Relaxed point defects in NiCu15 (P-6m2)

Each is one defect in a periodic cell, named by the atoms that it adds and removes. Nearby atoms may have rearranged, and its site needn't be the most stable one. Unless it was free, the lattice is the bulk crystal's, which may come from another functional.

One interstitial H atom (Cu45HNi3), relaxed in r2SCAN with the lattice free:
49
Lattice="0 0.0013 8.2866 7.5781 4.3687 0.0007 0 8.7373 0.0013" pbc="T T T"
Cu 1.3 2.215 0.031
Cu 0.002 4.386 0.012
Ni 2.527 4.376 0.01
Cu 5.04 4.366 0.015
Cu 1.266 6.558 0.011
Cu 3.786 6.554 0.01
Cu 6.282 6.583 0.032
Ni 0.002 8.723 0.021
Cu 2.543 8.734 0.016
Ni 5.056 8.744 0.011
Cu 3.796 10.922 0.011
Cu 6.316 10.927 0.011
Cu 0.002 2.918 2.086
Cu 2.535 2.926 2.078
Cu 5.058 2.915 2.081
Cu 1.272 5.095 2.071
Cu 3.787 5.099 2.072
Cu 6.319 5.096 2.078
Cu 0.002 7.285 2.072
Cu 2.525 7.284 2.082
Cu 5.048 7.294 2.078
Cu 1.263 9.465 2.079
Cu 3.796 9.468 2.073
Cu 6.311 9.464 2.072
Cu 0.002 0.002 4.145
Cu 0.002 4.382 4.15
Cu 1.269 2.189 4.15
Cu 3.789 2.187 4.152
Cu 2.527 4.376 4.152
Cu 5.048 4.372 4.15
Cu 1.264 6.557 4.153
Cu 3.794 6.555 4.153
Cu 6.314 6.558 4.151
Cu 2.534 8.74 4.151
Cu 5.056 8.745 4.152
Cu 6.319 10.925 4.154
Cu 0.002 2.942 6.207
Cu 2.538 2.93 6.231
Cu 1.274 5.096 6.237
Cu 3.783 5.1 6.235
Cu 6.29 5.081 6.205
Cu 0.002 7.274 6.229
Cu 2.527 7.279 6.228
Cu 5.044 7.298 6.231
Cu 1.293 9.449 6.206
Cu 3.799 9.469 6.236
Cu 6.308 9.464 6.237
Cu 5.056 11.648 6.229
H 0.002 1.321 7.391

One interstitial B atom (BCu60Ni4), relaxed in r2SCAN with the lattice free:
65
Lattice="5.0648 -0.0108 8.2911 5.0648 0.0108 -8.2911 -5.0648 8.7859 -0.0113" pbc="T T T"
Cu 2.523 2.926 -6.231
Cu 1.272 5.107 -6.229
Cu 0.002 7.302 -6.227
Cu 3.702 0.655 -6.104
Cu 2.536 4.38 -4.16
Cu 3.798 6.563 -4.157
Cu 3.801 2.178 -4.127
Cu 6.332 2.178 -4.127
Cu 5.067 4.397 -4.129
Cu 1.265 6.573 -4.146
Cu 0.002 8.759 -4.106
Cu 2.561 8.75 -4.11
Cu 1.26 0.708 -2.073
Cu 0.002 2.912 -2.113
Cu 2.556 2.934 -2.1
Cu 5.067 2.915 -2.074
Cu -1.269 5.102 -2.075
Cu 1.273 5.102 -2.075
Cu 3.793 5.104 -2.068
Cu -2.534 7.296 -2.063
Cu 0.002 7.307 -2.054
Cu 2.537 7.296 -2.063
Cu 3.803 0.712 -2.045
Cu 6.33 0.712 -2.045
Cu 1.358 2.255 -0.088
Cu 8.775 2.255 -0.088
Ni 5.067 8.679 -0.089
Cu 3.822 2.182 0
Cu 6.311 2.182 0
Cu 0.002 4.398 -0.012
Ni 2.549 4.398 -0.012
Cu 5.067 4.381 -0.003
Ni 7.585 4.398 -0.012
Cu -1.263 6.574 -0.004
Cu 1.267 6.574 -0.004
Cu 3.797 6.559 -0.004
Cu 6.336 6.559 -0.004
Cu -2.519 8.763 0.002
Ni 0.002 8.766 0.001
Cu 2.522 8.763 0.002
B 0.002 1.368 1.006
Cu 3.829 0.699 2.075
Cu 6.304 0.699 2.075
Cu 2.545 2.916 2.06
Cu 5.067 2.908 2.07
Cu 0.002 2.983 2.127
Cu -1.275 5.104 2.055
Cu 1.279 5.104 2.055
Cu 3.796 5.096 2.062
Cu -2.519 7.275 2.075
Cu 0.002 7.295 2.061
Cu 2.522 7.275 2.075
Cu 1.366 0.645 2.187
Cu 3.794 2.165 4.133
Cu 6.339 2.165 4.133
Cu 2.532 4.369 4.131
Cu 5.067 4.368 4.132
Cu 1.271 6.553 4.134
Cu 3.804 6.562 4.145
Cu 0.002 8.75 4.139
Cu 2.507 8.74 4.181
Cu 3.808 0.697 6.218
Cu 2.513 2.923 6.191
Cu 1.276 5.093 6.223
Cu 0.002 7.261 6.176

One interstitial C atom (CCu60Ni4), relaxed in r2SCAN with the lattice free:
65
Lattice="5.0652 0.0065 8.2772 5.0652 -0.0065 -8.2772 -5.0652 8.7882 0.0068" pbc="T T T"
Cu 3.806 0.737 -6.225
Cu 2.548 2.953 -6.194
Cu 1.275 5.128 -6.205
Cu 0.002 7.331 -6.228
Cu 5.067 -0.004 -4.18
Cu 3.797 2.203 -4.153
Cu 1.272 2.198 -4.13
Cu 0.002 4.402 -4.123
Cu 2.536 4.404 -4.128
Cu -1.263 6.595 -4.139
Cu 1.267 6.595 -4.139
Cu 3.72 0.691 -2.15
Cu 6.414 0.691 -2.15
Cu 1.242 0.735 -2.069
Cu 0.002 2.943 -2.065
Cu 2.506 2.961 -2.065
Cu 5.067 2.998 -2.101
Cu -1.271 5.135 -2.057
Cu 1.274 5.135 -2.057
Cu 3.794 5.135 -2.053
Cu -2.542 7.314 -2.072
Cu 0.002 7.308 -2.07
Cu 2.545 7.314 -2.072
C 5.067 1.41 -0.997
Ni 0.002 0.011 -0.009
Cu -1.244 2.213 0.002
Cu 1.247 2.213 0.002
Ni -2.518 4.427 0.013
Cu 0.002 4.414 0.004
Ni 2.521 4.427 0.013
Cu 5.067 4.441 0.022
Cu -3.797 6.603 0.003
Cu -1.265 6.597 0.007
Cu 1.269 6.597 0.007
Cu 3.801 6.603 0.003
Cu -2.563 8.785 0.009
Cu 2.567 8.785 0.009
Cu 3.722 2.271 0.067
Cu 6.412 2.271 0.067
Ni 0.002 8.753 0.051
Cu 1.262 0.743 2.052
Cu 3.803 0.734 2.074
Cu 6.331 0.734 2.074
Cu 0.002 2.948 2.076
Cu 5.067 2.942 2.105
Cu 2.521 2.96 2.083
Cu -1.27 5.133 2.068
Cu 1.274 5.133 2.068
Cu 3.794 5.134 2.072
Cu -2.528 7.328 2.067
Cu 0.002 7.315 2.09
Cu 2.532 7.328 2.067
Cu 5.067 0.004 4.131
Cu 1.272 2.209 4.124
Cu 3.797 2.204 4.147
Cu 0.002 4.417 4.136
Cu 2.532 4.41 4.149
Cu -1.263 6.597 4.146
Cu 1.267 6.597 4.146
Cu -2.514 8.788 4.121
Cu 2.517 8.788 4.121
Cu 3.827 0.742 6.209
Cu 2.563 2.968 6.213
Cu 1.275 5.141 6.225
Cu 0.002 7.339 6.217

One interstitial N atom (Cu60NNi4), relaxed in r2SCAN with the lattice free:
65
Lattice="5.0694 0.0005 8.2651 5.0694 -0.0005 -8.2651 -5.0694 8.7958 0.0004" pbc="T T T"
Cu 3.81 0.74 -6.214
Cu 2.547 2.959 -6.192
Cu 1.277 5.138 -6.2
Cu 0.002 7.339 -6.223
Cu 5.071 -0.001 -4.172
Cu 1.271 2.203 -4.128
Cu 3.797 2.209 -4.149
Cu 0.002 4.41 -4.123
Cu 2.537 4.411 -4.126
Cu -1.265 6.603 -4.138
Cu 1.268 6.603 -4.138
Cu 1.242 0.737 -2.064
Cu 3.717 0.689 -2.146
Cu 6.425 0.689 -2.146
Cu 0.002 2.946 -2.066
Cu 2.502 2.969 -2.066
Cu 5.071 3.018 -2.112
Cu -1.272 5.141 -2.058
Cu 1.275 5.141 -2.058
Cu 3.796 5.143 -2.054
Cu -2.544 7.32 -2.074
Cu 0.002 7.308 -2.076
Cu 2.548 7.32 -2.074
N 5.071 1.422 -0.999
Ni 0.002 0.011 -0.007
Cu -1.244 2.213 0
Cu 1.248 2.213 0
Ni -2.519 4.432 0.01
Cu 0.002 4.415 0.001
Ni 2.523 4.432 0.01
Cu 5.071 4.45 0.02
Cu -3.799 6.609 -0.002
Cu -1.265 6.6 0.005
Cu 1.268 6.6 0.005
Cu 3.803 6.609 -0.002
Cu -2.571 8.789 0.007
Ni 0.002 8.755 0.044
Cu 2.574 8.789 0.007
Cu 3.717 2.276 0.066
Cu 6.425 2.276 0.066
Cu 1.263 0.741 2.051
Cu 3.803 0.733 2.072
Cu 6.34 0.733 2.072
Cu 0.002 2.947 2.072
Cu 5.071 2.946 2.098
Cu 2.525 2.96 2.073
Cu -1.27 5.134 2.063
Cu 1.273 5.134 2.063
Cu 3.796 5.138 2.065
Cu -2.531 7.332 2.061
Cu 0.002 7.324 2.073
Cu 2.534 7.332 2.061
Cu 5.071 0.002 4.122
Cu 1.276 2.209 4.116
Cu 3.802 2.203 4.137
Cu 0.002 4.416 4.125
Cu 2.535 4.411 4.139
Cu -1.261 6.601 4.132
Cu 1.265 6.601 4.132
Cu -2.52 8.793 4.115
Cu 2.523 8.793 4.115
Cu 3.831 0.737 6.201
Cu 2.571 2.969 6.199
Cu 1.277 5.143 6.211
Cu 0.002 7.341 6.202

One interstitial Zn atom (Cu60Ni4Zn), relaxed in r2SCAN with the lattice free:
65
Lattice="5.0339 -0.0078 8.3873 5.0389 0.0003 -8.3904 5.0299 8.8901 -0.0058" pbc="T T T"
Ni 10.094 8.876 -8.306
Cu 8.588 5.183 -6.581
Cu 10.093 7.349 -6.252
Cu 6.323 0.656 -6.152
Cu 7.602 2.946 -6.183
Cu 7.718 4.45 -4.166
Cu 5.06 0.044 -4.081
Cu 3.787 2.222 -4.104
Cu 6.333 2.223 -4.1
Cu 5.056 4.405 -4.117
Cu 6.312 6.608 -4.134
Cu 7.558 8.874 -4.111
Cu 12.624 8.871 -4.106
Cu 8.77 6.825 -4.032
Cu 11.409 6.82 -4.038
Cu 10.109 3.8 -3.361
Cu 7.654 2.924 -2.06
Cu 6.342 5.124 -2.068
Cu 8.82 0.611 -1.999
Cu 3.802 0.732 -1.996
Cu 6.319 0.731 -1.993
Cu 5.058 2.933 -2.035
Cu 8.825 5.243 -1.981
Cu 11.366 5.249 -1.98
Cu 7.567 7.388 -2
Cu 10.092 7.433 -1.965
Cu 12.616 7.389 -2.004
Cu 10.091 2.572 -1.57
Ni 7.634 4.329 -0.044
Cu 5.052 4.415 -0.012
Cu 3.805 6.676 -0.021
Cu 6.3 6.669 -0.017
Cu 3.841 2.189 0.076
Cu 6.295 2.191 0.073
Cu 10.082 4.375 0.099
Cu 8.828 6.601 0.11
Cu 11.36 6.602 0.111
Cu 7.609 8.81 0.092
Ni 10.095 8.84 0.08
Cu 12.586 8.823 0.09
Zn 1.378 2.095 0.245
Cu 8.731 2.102 0.234
Cu 6.553 5.177 1.823
Cu 3.819 0.712 2.146
Cu 6.307 0.711 2.136
Cu 8.842 0.661 2.221
Cu 7.564 2.942 2.189
Cu 10.088 2.896 2.221
Cu 5.063 3.02 2.217
Cu 8.882 5.127 2.179
Cu 11.298 5.122 2.18
Cu 7.59 7.386 2.181
Cu 10.092 7.383 2.162
Cu 12.594 7.387 2.178
Cu 5.041 5.211 3.437
Cu 6.352 2.045 4.222
Cu 3.767 2.05 4.236
Cu 7.432 4.449 4.211
Cu 8.832 6.602 4.254
Cu 10.088 8.797 4.251
Cu 7.499 2.926 6.306
Cu 8.807 5.12 6.319
Cu 10.089 7.341 6.326
Cu 6.335 0.604 6.377
Ni 7.497 4.312 8.338

One interstitial Cl atom (ClCu60Ni4), relaxed in r2SCAN with the lattice free:
65
Lattice="5.0902 0.0108 8.3278 5.0902 -0.0108 -8.3278 -5.0902 8.8925 0.0113" pbc="T T T"
Cu 3.82 0.75 -6.288
Cu 0.002 7.412 -6.265
Cu 2.586 3.022 -6.165
Cu 1.285 5.197 -6.233
Cu 3.825 2.238 -4.198
Cu -1.271 6.675 -4.165
Cu 1.274 6.675 -4.165
Cu 0.002 8.879 -4.243
Cu 1.286 2.21 -4.128
Cu 0.002 4.461 -4.141
Cu 2.544 4.456 -4.125
Cu 3.814 6.647 -4.133
Cu 3.562 0.626 -2.37
Cu 6.622 0.626 -2.37
Cu 5.092 3.217 -2.232
Cu 1.21 0.74 -2.07
Cu 0.002 2.985 -2.084
Cu 2.518 3.004 -2.057
Cu -1.265 5.193 -2.071
Cu 1.269 5.193 -2.071
Cu -2.564 7.369 -2.076
Cu 0.002 7.392 -2.083
Cu 2.567 7.369 -2.076
Cu 3.791 5.225 -2.046
Cl 5.092 1.33 -0.996
Ni 0.002 0.004 0
Cu -1.233 2.233 -0.003
Cu 1.237 2.233 -0.003
Cu 0.002 4.447 0.004
Ni -2.516 4.517 0.018
Ni 2.52 4.517 0.018
Cu 5.092 4.526 0.029
Cu -1.287 6.613 0.006
Cu 1.291 6.613 0.006
Cu -3.82 6.695 0.012
Cu 3.824 6.695 0.012
Cu -2.567 8.886 -0.002
Cu 2.571 8.886 -0.002
Cu 3.632 2.445 0.204
Cu 6.552 2.445 0.204
Ni 0.002 8.593 0.272
Cu 1.274 0.761 2.04
Cu 3.822 0.78 2.09
Cu 6.362 0.78 2.09
Cu 0.002 2.986 2.075
Cu -1.281 5.194 2.085
Cu 1.285 5.194 2.085
Cu 3.809 5.208 2.095
Cu -2.524 7.415 2.05
Cu 2.528 7.415 2.05
Cu 2.508 3.032 2.162
Cu 5.092 3.007 2.171
Cu 0.002 7.342 2.209
Cu 1.269 2.248 4.13
Cu 0.002 4.504 4.102
Cu -2.487 8.843 4.054
Cu 2.49 8.843 4.054
Cu 3.807 2.22 4.199
Cu 2.55 4.467 4.203
Cu 1.28 6.658 4.195
Cu 0.002 8.894 4.169
Cu 3.884 0.751 6.258
Cu 2.576 3.015 6.27
Cu 1.303 5.236 6.282
Cu 0.002 7.431 6.264

One interstitial F atom (Cu60FNi4), relaxed in r2SCAN with the lattice free:
65
Lattice="5.0732 0.003 8.2811 5.0732 -0.003 -8.2811 -5.0732 8.8409 0.0032" pbc="T T T"
Cu 3.808 2.197 -8.269
Cu 3.773 0.728 -6.223
Cu 2.538 2.958 -6.229
Cu 1.283 5.143 -6.229
Cu -0.018 7.333 -6.221
Cu 1.252 6.592 -4.151
Cu -0.008 8.831 -4.151
Cu 1.307 2.204 -4.144
Cu 3.77 2.204 -4.144
Cu 2.538 4.414 -4.146
Cu 0.017 4.45 -4.147
Cu 6.177 2.314 -3.981
Cu 2.538 8.629 -3.994
Cu 1.262 0.735 -2.08
Cu 3.814 0.735 -2.08
Cu 6.338 0.736 -2.057
Cu 2.538 2.957 -2.066
Cu -1.271 5.154 -2.062
Cu 1.272 5.154 -2.071
Cu 3.805 5.154 -2.071
Cu -2.535 7.361 -2.076
Cu 0.003 7.369 -2.081
Cu 0.033 2.973 -2.013
Cu 5.044 2.973 -2.013
Cu 2.538 7.324 -2.017
Ni 2.538 4.461 -0.058
Ni 0.033 8.808 -0.056
Ni 5.044 8.808 -0.056
Cu 1.272 2.202 -0.012
Cu 3.805 2.202 -0.012
Cu 6.343 2.2 0.012
Ni -2.535 4.425 -0.005
Cu 0.003 4.421 0.013
Cu 5.074 4.421 0.013
Cu -1.265 6.626 -0.006
Cu 1.266 6.624 -0.004
Cu 3.811 6.624 -0.004
Cu -2.535 8.827 -0.036
Cu 2.538 8.83 -0.005
Cu 1.094 0.62 1.898
Cu 3.983 0.62 1.898
Cu 2.538 3.165 1.91
Cu 6.377 0.731 2.058
Cu -0.01 2.951 2.079
Cu 5.086 2.951 2.079
Cu -1.28 5.146 2.053
Cu 1.258 5.189 2.063
Cu 3.819 5.189 2.063
Cu -2.535 7.345 2.065
Cu 0.021 7.336 2.06
Cu 2.538 7.368 2.07
F 2.538 1.473 3.077
Cu 2.538 4.437 4.144
Cu -0.014 4.454 4.135
Cu -1.248 6.595 4.131
Cu 1.276 6.633 4.144
Cu 3.8 6.633 4.144
Cu 0.012 8.834 4.13
Cu 2.538 8.832 4.147
Cu 3.973 2.317 4.301
Cu 3.812 0.739 6.224
Cu 1.274 5.157 6.219
Cu 0.001 7.372 6.2
Cu 2.538 2.965 6.252
Cu 1.268 6.629 8.275

One interstitial Al atom (AlCu60Ni4), relaxed in r2SCAN with the lattice free:
65
Lattice="5.0554 0.0027 8.4056 5.0294 0.0062 -8.39 -5.0347 8.8745 -0.0096" pbc="T T T"
Ni 5.01 0.048 -8.281
Ni 2.476 4.564 -8.336
Cu 3.74 2.341 -8.239
Cu 0.092 7.411 -6.277
Cu 3.758 0.742 -6.199
Cu 2.484 2.927 -6.172
Cu 1.165 5.018 -6.159
Cu 5.109 0.049 -4.168
Cu -1.282 6.722 -4.187
Cu 2.48 0.041 -4.134
Cu 1.222 2.233 -4.095
Cu 3.751 2.231 -4.096
Cu 6.241 2.358 -4.105
Cu 2.487 4.429 -4.072
Cu -0.048 4.469 -4.101
Cu 5.011 4.482 -4.098
Cu 1.211 6.581 -4.091
Cu 3.75 6.606 -4.084
Cu 7.552 0.447 -3.574
Cu -1.311 5.197 -2.099
Cu -2.561 7.438 -2.118
Cu 0.006 7.515 -2.148
Cu 1.236 0.782 -2.019
Cu 3.693 0.784 -2.024
Cu -0.015 3.046 -2.006
Cu 2.477 3.039 -2.002
Cu 4.969 3.066 -2.002
Cu 1.222 5.251 -1.978
Cu 3.734 5.263 -1.974
Cu 2.48 7.482 -1.985
Al 6.137 0.883 -1.799
Cu -1.089 6.693 -0.239
Cu 6.069 6.705 -0.233
Cu 1.238 2.268 0.042
Ni 4.999 0.053 0.097
Cu 7.546 0.087 0.15
Cu 3.745 2.269 0.052
Cu -0.013 4.486 0.079
Ni 2.491 4.495 0.082
Cu 4.993 4.497 0.085
Cu 1.271 6.734 0.091
Cu 3.711 6.733 0.097
Cu -2.549 8.843 0.094
Cu 6.283 2.354 0.161
Cu -2.556 6.694 1.424
Cu 1.186 0.915 2.099
Cu 3.787 0.909 2.117
Cu -0.168 7.421 2.125
Cu 6.252 0.747 2.196
Cu -0.01 2.99 2.191
Cu 4.995 2.986 2.198
Cu 2.49 3.058 2.154
Cu -1.234 5.026 2.233
Cu 1.236 5.244 2.154
Cu 3.747 5.24 2.159
Cu 2.489 7.447 2.181
Cu -2.568 8.108 3.017
Cu 4.931 0.056 4.237
Cu 2.494 4.524 4.238
Cu 1.212 6.725 4.222
Cu 3.789 2.361 4.282
Cu 1.244 5.201 6.302
Cu -0.087 7.532 6.265
Cu 2.497 3.017 6.392
Cu 3.876 0.893 6.597

One interstitial Co atom (CoCu60Ni4, net moment 2.2 μB), relaxed in r2SCAN with the lattice free:
65
Lattice="5.0347 0.0065 8.3291 5.0347 -0.0065 -8.3292 -5.0347 8.9467 0.0069" pbc="T T T"
Cu 2.519 3.066 -6.318
Cu 3.78 0.737 -6.216
Cu -0.028 7.465 -6.228
Cu 1.123 5.258 -6.028
Cu 6.121 2.14 -4.399
Cu 1.306 2.237 -4.167
Cu 3.732 2.237 -4.167
Cu -0.026 8.893 -4.16
Cu 5.071 4.418 -4.09
Cu 2.519 4.472 -4.11
Cu 1.261 6.718 -4.094
Cu 3.777 6.718 -4.094
Cu 1.252 0.769 -2.087
Cu 3.786 0.769 -2.087
Cu -0.127 2.96 -2.074
Cu 2.519 2.987 -2.071
Cu 5.165 2.96 -2.074
Cu -1.241 5.344 -2.081
Cu -0.002 7.444 -2.072
Cu -2.516 7.508 -2.09
Cu 6.24 0.561 -2.048
Cu 1.251 5.165 -2.032
Cu 3.787 5.165 -2.032
Cu 2.519 7.37 -2.046
Cu 2.519 0.071 -0.033
Cu 6.256 2.06 0.04
Cu 8.852 2.06 0.04
Cu 1.251 2.265 -0.027
Cu 3.787 2.265 -0.027
Cu -0.106 4.484 0.014
Ni 2.519 4.459 0.014
Cu 5.145 4.484 0.014
Cu 1.262 6.664 0.023
Cu 3.777 6.664 0.023
Cu -3.841 6.902 0
Cu -1.191 6.902 0
Ni 0.007 8.943 0.014
Cu 2.519 8.861 0.04
Ni 5.032 8.943 0.014
Ni -2.516 5.125 0.523
Cu 1.257 0.692 2.011
Cu 3.781 0.692 2.011
Cu -0.036 3.015 2.021
Cu 2.519 2.959 2.038
Cu 5.074 3.015 2.021
Cu 6.293 0.743 2.113
Cu 1.3 5.182 2.089
Cu 3.739 5.182 2.089
Cu -2.516 7.403 2.101
Cu 2.519 7.441 2.101
Cu 0.032 7.471 2.101
Cu -1.119 5.264 2.301
Cu 3.952 2.147 3.93
Cu 2.519 0.026 4.161
Cu 2.519 4.386 4.214
Cu 5.002 4.425 4.239
Cu 1.266 6.671 4.154
Cu 3.772 6.671 4.154
Cu 0.03 8.9 4.169
Cu 2.519 8.928 4.177
Cu 2.519 2.359 5.649
Cu 1.244 5.351 6.248
Cu 3.833 0.567 6.281
Cu 0.005 7.451 6.257
Co 2.519 3.698 7.342

One interstitial O atom (Cu60Ni4O), relaxed in r2SCAN with the lattice free:
65
Lattice="5.0731 -0.0064 8.2626 5.0731 0.0064 -8.2626 -5.0731 8.8126 -0.0067" pbc="T T T"
Cu 2.514 2.963 -6.225
Cu 1.275 5.14 -6.227
Cu 0.004 7.317 -6.21
Cu 3.69 0.656 -6.117
Cu 2.542 4.41 -4.164
Cu 3.804 2.203 -4.141
Cu 1.273 6.606 -4.149
Cu 0.004 8.804 -4.12
Cu 1.272 0.726 -2.087
Cu 3.815 0.731 -2.069
Cu 6.339 0.731 -2.069
Cu 0.004 2.942 -2.122
Cu 5.077 2.94 -2.092
Cu 2.556 2.959 -2.108
Cu -1.272 5.137 -2.087
Cu 1.28 5.137 -2.087
Cu 3.804 5.134 -2.084
Cu -2.535 7.337 -2.083
Cu 0.004 7.343 -2.071
Cu 2.543 7.337 -2.083
Cu 1.392 2.287 -0.117
Ni 5.077 8.702 -0.087
Cu 3.834 2.204 -0.02
Cu 6.32 2.204 -0.02
Cu 0.004 4.44 -0.039
Ni 2.555 4.431 -0.031
Cu 5.077 4.407 -0.023
Cu -1.263 6.611 -0.025
Cu 1.271 6.611 -0.025
Cu 3.805 6.589 -0.027
Cu -2.503 8.796 -0.03
Ni 0.004 8.809 -0.025
Cu 2.511 8.796 -0.03
O 0.004 1.431 0.988
Cu 3.841 0.725 2.041
Cu 6.314 0.725 2.041
Cu 5.077 2.939 2.047
Cu 2.567 2.956 2.038
Cu 3.806 5.133 2.036
Cu -1.28 5.151 2.03
Cu 1.288 5.151 2.03
Cu -2.519 7.315 2.047
Cu 0.004 7.345 2.036
Cu 2.527 7.315 2.047
Cu 1.392 0.649 2.146
Cu 0.004 3.071 2.125
Cu 1.277 2.196 4.122
Cu 3.807 2.192 4.102
Cu 6.348 2.192 4.102
Cu 0.004 4.42 4.133
Cu 2.539 4.404 4.099
Cu 5.077 4.405 4.102
Cu -1.259 6.6 4.109
Cu 1.267 6.6 4.109
Cu 3.808 6.6 4.114
Cu -2.517 8.792 4.134
Cu 0.004 8.801 4.116
Cu 2.525 8.792 4.134
Cu 3.809 0.72 6.175
Cu 2.525 2.952 6.155
Cu 1.277 5.128 6.179
Cu 0.004 7.319 6.165
Cu 3.689 2.28 8.146
Ni 2.527 4.424 8.231
Cu 1.276 6.583 8.235
